Relaxed structures from a DFT study of the Σ3 (11-1)/(-1-15)[1-10] asymmetric tilt grain boundary in rock-salt TiC

They can include metastable forms and reference structures, such as a clean host or a free molecule. Learned potentials proposed many of the starting structures, and made any amorphous part.

One form of the boundary (35 C and 35 Ti atoms), relaxed in r2SCAN:
70
Lattice="3.0601 0 0 1.53 7.9503 -0.0002 0 3.5497 29.605" pbc="T T T"
Ti 0 0 0
Ti 1.53 2.652 0.017
C 3.06 7.071 1.239
C 3.06 1.78 1.263
C 1.53 4.406 1.26
Ti 1.53 6.178 2.413
Ti 1.53 0.898 2.473
Ti 3.06 3.537 2.473
C 3.06 5.292 3.726
C 1.53 7.999 3.749
C 1.53 2.629 3.87
Ti 3.06 7.069 4.8
Ti 1.53 4.455 4.929
Ti 3.06 1.791 4.993
C 1.53 6.202 6.006
C 3.06 3.488 6.62
C 1.53 7.14 7.139
Ti 3.06 5.573 7.166
C 3.06 2.264 7.311
Ti 3.06 8.583 7.663
Ti 1.53 3.559 8.593
C 3.06 4.963 9.071
Ti 1.53 6.512 9.467
C 3.06 8.013 9.709
Ti 3.06 1.462 10.325
C 1.53 2.932 10.587
Ti 3.06 4.415 11.088
C 1.53 5.906 11.473
Ti 3.06 7.349 11.932
C 1.53 8.847 12.281
Ti 1.53 2.371 12.748
C 3.06 3.829 13.146
Ti 1.53 5.302 13.562
C 3.06 6.785 13.962
Ti 1.53 8.251 14.393
C 1.53 1.775 14.803
Ti 3.06 3.248 15.213
C 1.53 4.714 15.643
Ti 3.06 6.198 16.043
C 1.53 7.671 16.459
Ti 3.06 9.129 16.857
C 3.06 2.653 17.324
Ti 1.53 4.15 17.673
C 3.06 5.593 18.132
Ti 1.53 7.084 18.517
C 3.06 8.567 19.018
Ti 1.53 10.037 19.28
C 1.53 3.486 19.896
Ti 3.06 4.987 20.138
C 1.53 6.536 20.534
Ti 3.06 7.941 21.012
Ti 1.53 2.916 21.943
C 1.53 9.235 22.294
Ti 1.53 5.926 22.439
C 3.06 4.36 22.466
C 1.53 8.011 22.985
C 3.06 5.297 23.599
Ti 1.53 9.708 24.612
Ti 3.06 7.044 24.677
Ti 1.53 4.431 24.805
C 3.06 8.87 25.735
C 3.06 3.5 25.856
C 1.53 6.207 25.879
Ti 1.53 7.963 27.132
Ti 3.06 10.601 27.132
Ti 3.06 5.322 27.192
C 3.06 7.094 28.345
C 1.53 9.719 28.342
C 1.53 4.429 28.366
Ti 3.06 8.847 29.588

One form of the boundary (37 C and 37 Ti atoms), relaxed in r2SCAN:
74
Lattice="3.0601 0 0 1.53 7.9503 -0.0035 0 1.0472 31.6628" pbc="T T T"
C 0.765 3.975 0
C 2.295 6.628 0.005
Ti 0.765 0.433 1.23
Ti 2.295 3.087 1.217
Ti 3.825 5.752 1.252
C 0.765 2.212 2.478
C 2.295 4.867 2.51
C 3.825 7.494 2.519
Ti 2.295 1.295 3.661
Ti 0.765 3.985 3.654
Ti 2.295 6.631 3.77
C 0.765 0.44 4.975
C 2.295 3.093 4.959
C 3.825 5.762 5.153
Ti 0.765 2.202 6.003
Ti 2.295 4.746 6.149
Ti 3.825 7.665 6.32
C 0.765 0.616 7.623
C 0.765 3.866 7.582
Ti 2.295 1.803 8.458
C 0.765 3.318 8.85
Ti 2.295 4.835 9.263
C 3.825 6.244 9.572
Ti 2.295 7.67 9.981
C 2.295 1.216 10.389
Ti 0.765 2.731 10.863
C 2.295 4.206 11.255
Ti 3.825 5.678 11.717
C 2.295 7.148 12.062
Ti 2.295 0.659 12.504
C 0.765 2.129 12.918
Ti 2.295 3.601 13.343
C 3.825 5.083 13.749
Ti 2.295 6.559 14.179
C 3.825 8.025 14.579
Ti 0.765 1.546 14.998
C 2.295 3.019 15.414
Ti 0.765 4.492 15.832
C 2.295 5.965 16.249
Ti 3.825 7.438 16.666
C 0.765 0.958 17.084
Ti 2.295 2.424 17.485
C 0.765 3.9 17.915
Ti 2.295 5.383 18.321
C 3.825 6.855 18.745
Ti 2.295 8.325 19.159
C 2.295 1.836 19.602
Ti 0.765 3.306 19.946
C 2.295 4.778 20.408
Ti 3.825 6.253 20.8
C 2.295 7.768 21.274
Ti 2.295 1.313 21.682
C 0.765 2.739 22.091
Ti 2.295 4.149 22.4
C 3.825 5.666 22.814
Ti 2.295 7.18 23.205
C 3.825 8.368 24.041
C 3.825 5.117 24.081
Ti 0.765 1.318 25.343
Ti 2.295 4.237 25.514
Ti 3.825 6.782 25.661
C 0.765 3.221 26.51
C 2.295 5.89 26.704
C 3.825 8.544 26.689
Ti 2.295 2.352 27.893
Ti 3.825 4.999 28.009
Ti 2.295 7.689 28.002
C 0.765 1.49 29.144
C 2.295 4.116 29.153
C 3.825 6.771 29.185
Ti 0.765 3.232 30.412
Ti 2.295 5.896 30.446
Ti 3.825 8.55 30.433
C 2.295 2.355 31.658

One form of the boundary (37 C and 37 Ti atoms), relaxed in r2SCAN:
74
Lattice="3.0601 0 0 1.53 7.9503 0.0035 0 4.1926 31.2944" pbc="T T T"
C 2.295 3.975 0
C 3.825 6.631 0.003
Ti 2.295 0.439 1.229
Ti 0.765 3.089 1.221
Ti 2.295 5.743 1.253
C 2.295 2.209 2.477
C 3.825 4.877 2.508
C 2.295 7.488 2.524
Ti 0.765 1.319 3.662
Ti 2.295 3.97 3.694
Ti 3.825 6.623 3.737
C 0.765 3.118 4.903
C 3.825 8.37 5.001
C 2.295 5.747 5.199
Ti 2.295 2.183 6.037
Ti 0.765 4.762 6.226
Ti 2.295 7.577 6.214
C 0.765 2.397 7.45
C 3.825 7.606 7.875
Ti 2.295 3.473 8.394
C 0.765 4.904 8.563
Ti 2.295 6.263 9.007
C 3.825 7.853 9.228
Ti 0.765 1.374 9.865
C 2.295 2.789 10.284
Ti 0.765 4.316 10.741
C 2.295 5.784 11.064
Ti 3.825 7.234 11.491
C 2.295 8.726 11.85
Ti 2.295 2.242 12.358
C 0.765 3.721 12.747
Ti 2.295 5.201 13.172
C 3.825 6.674 13.546
Ti 2.295 8.136 13.989
C 3.825 9.604 14.395
Ti 0.765 3.136 14.824
C 2.295 4.607 15.237
Ti 3.825 6.078 15.646
C 2.295 7.549 16.055
Ti 3.825 9.021 16.468
C 0.765 2.552 16.897
Ti 2.295 4.02 17.304
C 0.765 5.483 17.746
Ti 2.295 6.956 18.12
C 3.825 8.436 18.546
Ti 2.295 9.915 18.935
C 2.295 3.431 19.443
Ti 0.765 4.922 19.802
C 2.295 6.373 20.229
Ti 3.825 7.841 20.552
C 2.295 9.367 21.009
Ti 3.825 10.782 21.427
C 0.765 4.303 22.065
Ti 2.295 5.894 22.286
C 3.825 7.253 22.729
Ti 2.295 8.684 22.899
C 0.765 4.55 23.418
C 3.825 9.76 23.842
Ti 2.295 4.58 25.079
Ti 3.825 7.394 25.066
Ti 2.295 9.974 25.255
C 2.295 6.41 26.093
C 0.765 3.787 26.292
C 3.825 9.039 26.389
Ti 0.765 5.533 27.555
Ti 2.295 8.187 27.599
Ti 3.825 10.838 27.63
C 2.295 4.669 28.768
C 0.765 7.279 28.785
C 2.295 9.948 28.816
Ti 2.295 6.414 30.04
Ti 3.825 9.067 30.071
Ti 2.295 11.717 30.064
C 0.765 5.526 31.289

One form of the boundary (70 C and 70 Ti atoms), relaxed in r2SCAN:
140
Lattice="6.1201 0 0.0002 -1.53 7.9503 -0.0001 1.5244 -2.1359 29.7693" pbc="T T T"
C -0.765 3.975 0
C 2.295 3.975 0
C 0.765 6.62 0.004
C 3.825 6.623 0.008
Ti 2.296 0.441 1.229
Ti 5.354 0.439 1.229
Ti 3.825 3.102 1.239
Ti -0.766 5.732 1.235
Ti 2.296 5.73 1.231
Ti 0.764 3.102 1.25
C 2.29 2.22 2.504
C 5.36 2.217 2.503
C 0.765 4.848 2.515
C 3.824 4.846 2.522
C -0.764 7.512 2.485
C 2.294 7.506 2.48
Ti 0.765 1.344 3.661
Ti 3.823 1.363 3.666
Ti 0.775 6.594 3.665
Ti 3.814 6.59 3.676
Ti 2.302 3.976 3.783
Ti 5.348 3.971 3.779
C 2.298 0.456 4.956
C 5.349 0.453 4.959
C 3.822 3.09 5.032
C -0.769 5.717 4.988
C 2.298 5.741 5.002
C 0.764 3.132 5.189
Ti 3.826 -0.39 6.017
Ti -0.768 7.507 5.957
Ti 2.313 2.121 6.191
Ti 5.332 2.121 6.195
Ti 0.764 5.033 6.313
Ti 3.821 4.919 6.389
C 0.769 1.144 7.514
C -0.768 5.977 7.625
C 2.291 6.019 7.607
C 3.829 1.218 7.793
C 3.825 2.773 7.85
Ti 0.732 7.224 8.339
Ti 3.851 7.222 8.347
C 0.761 0.714 8.844
Ti 2.194 2.213 9.174
Ti 5.449 2.208 9.178
C 3.826 3.567 9.189
C 0.762 3.635 9.448
Ti 2.272 5.124 9.809
Ti 5.372 5.096 9.812
C 0.777 6.575 10.271
C 3.806 6.571 10.271
Ti 0.763 0.111 10.78
Ti 3.822 0.083 10.88
C 2.308 1.584 11.151
C 5.336 1.581 11.152
Ti 3.82 3.033 11.58
Ti 0.767 3.085 11.613
C 2.299 4.525 11.922
C 5.347 4.533 11.917
Ti 0.751 5.978 12.393
Ti 3.834 5.965 12.375
C 0.763 -0.493 12.823
C 3.822 -0.484 12.792
Ti 5.364 0.992 13.25
Ti 2.281 0.992 13.252
C 0.762 2.465 13.638
C 3.823 2.468 13.629
Ti 2.296 3.945 14.058
Ti 5.35 3.935 14.053
C 0.765 5.41 14.458
C 3.82 5.408 14.458
Ti 0.763 -1.068 14.885
Ti 3.823 -1.068 14.885
C 2.295 0.406 15.311
C 5.35 0.404 15.311
Ti 0.766 1.879 15.716
Ti 3.819 1.869 15.711
C 2.292 3.346 16.141
C 5.354 3.349 16.131
Ti 0.751 4.822 16.52
Ti 3.835 4.822 16.517
C 5.352 6.307 16.946
C 2.294 6.298 16.977
Ti 2.281 -0.151 17.394
Ti 5.365 -0.164 17.376
C 3.817 1.289 17.847
C 0.768 1.281 17.852
Ti 5.349 2.729 18.156
Ti 2.296 2.781 18.189
C 0.779 4.233 18.617
C 3.807 4.23 18.618
Ti 2.293 5.731 18.889
Ti 5.353 5.703 18.989
C 2.309 -0.757 19.498
C 5.339 -0.761 19.498
Ti 0.744 0.718 19.958
Ti 3.844 0.69 19.96
C 5.354 2.179 20.321
C 2.29 2.247 20.58
Ti 0.667 3.606 20.591
Ti 3.921 3.601 20.595
C 5.354 5.1 20.925
Ti 2.264 -1.408 21.422
Ti 5.383 -1.41 21.43
C 2.291 3.041 21.92
C 2.286 4.596 21.976
C 6.884 -0.163 22.144
C 3.825 -0.205 22.163
C 5.346 4.67 22.255
Ti 2.294 0.895 23.381
Ti 5.352 0.781 23.456
Ti 0.784 3.693 23.575
Ti 3.802 3.693 23.578
Ti 6.883 -1.693 23.812
Ti 2.29 6.204 23.752
C 5.352 2.682 24.581
C 2.293 2.724 24.737
C 3.817 0.073 24.768
C 6.885 0.097 24.781
C 0.766 5.361 24.81
C 3.817 5.358 24.813
Ti 0.767 1.843 25.99
Ti 3.813 1.838 25.986
Ti 2.302 -0.776 26.093
Ti 5.341 -0.78 26.105
Ti 2.293 4.451 26.104
Ti 5.35 4.47 26.108
C 2.292 0.968 27.247
C 3.822 -1.692 27.29
C 6.88 -1.698 27.284
C 5.351 0.966 27.254
C 0.755 3.597 27.266
C 3.826 3.594 27.265
Ti 3.819 0.084 28.538
Ti 6.882 0.082 28.534
Ti 2.29 2.712 28.531
Ti 5.351 2.712 28.519
Ti 0.762 5.375 28.54
Ti 3.82 5.373 28.54
C 2.29 -0.809 29.762
C 5.35 -0.806 29.765

The cleaved cell (6 C and 6 Ti atoms, net moment 3.2 μB), relaxed in r2SCAN:
12
Lattice="1.53 2.6501 0 -1.53 2.6501 0 0 0 27.9911" pbc="T T F"
Ti 0.001 3.533 7.251
C -1.529 2.65 8.306
Ti 0.001 1.766 9.675
C 0.001 3.533 10.857
Ti -1.529 2.65 12.126
C 0.001 1.766 13.364
Ti 0.001 3.533 14.6
C -1.529 2.65 15.863
Ti 0.001 1.766 17.093
C 0.001 3.533 18.355
Ti -1.529 2.65 19.62
C 0.001 1.766 20.74
